Relaxed crystal structures

NdO(OH) (P21/m), relaxed in r2SCAN:
{"group": "P2_1/m", "cell": {"a": 6.266, "b": 3.834, "c": 4.422, "beta": 108.36}, "sites": [["Nd", "2e", 0.1914, 0.25, 0.333], ["O", "2e", 0.0429, 0.25, 0.7624], ["O", "2e", 0.5607, 0.25, 0.7549], ["H", "2e", 0.5711, 0.25, 0.9767]]}

Nd3O4Cl (Pmma), relaxed in r2SCAN:
{"group": "Pmma", "cell": {"a": 10.85, "b": 3.647, "c": 6.611}, "sites": [["Nd", "4i", 0.1056, 0, 0.2051], ["Nd", "2f", 0.25, 0.5, 0.7338], ["O", "4i", 0.1047, 0, 0.8582], ["O", "2f", 0.25, 0.5, 0.1268], ["O", "2e", 0.25, 0, 0.4805], ["Cl", "2d", 0, 0.5, 0.5]]}

NdHO (P-62m), relaxed in r2SCAN:
{"group": "P-62m", "cell": {"a": 6.012, "c": 3.494}, "sites": [["Nd", "2c", "1/3", "2/3", 0], ["Nd", "1b", 0, 0, 0.5], ["O", "3g", 0.594, 0, 0.5], ["H", "3f", 0.2449, 0, 0]]}

NdHO (P21/m), relaxed in r2SCAN:
{"group": "P2_1/m", "cell": {"a": 6.096, "b": 3.641, "c": 7.166, "beta": 89.72}, "sites": [["Nd", "2e", 0.2625, 0.25, 0.1121], ["Nd", "2e", 0.7207, 0.25, 0.3826], ["O", "2e", 0.3377, 0.25, 0.4304], ["O", "2e", 0.4707, 0.25, 0.8372], ["H", "2e", 0.8767, 0.25, 0.0713], ["H", "2e", 0.9783, 0.25, 0.6974]]}

Nd3HO4 (Pmma), relaxed in r2SCAN:
{"group": "Pmma", "cell": {"a": 10.621, "b": 3.534, "c": 6.212}, "sites": [["Nd", "4i", 0.0888, 0, 0.2588], ["Nd", "2f", 0.25, 0.5, 0.7858], ["O", "4i", 0.1111, 0, 0.8853], ["O", "2f", 0.25, 0.5, 0.1916], ["H", "2e", 0.25, 0, 0.5275], ["O", "2d", 0, 0.5, 0.5]]}

NdHO (Pnma), relaxed in r2SCAN:
{"group": "Pnma", "cell": {"a": 6.008, "b": 3.482, "c": 7.043}, "sites": [["Nd", "4c", 0.2602, 0.25, 0.1278], ["H", "4c", 0.3789, 0.25, 0.4412], ["O", "4c", 0.0503, 0.75, 0.3245]]}
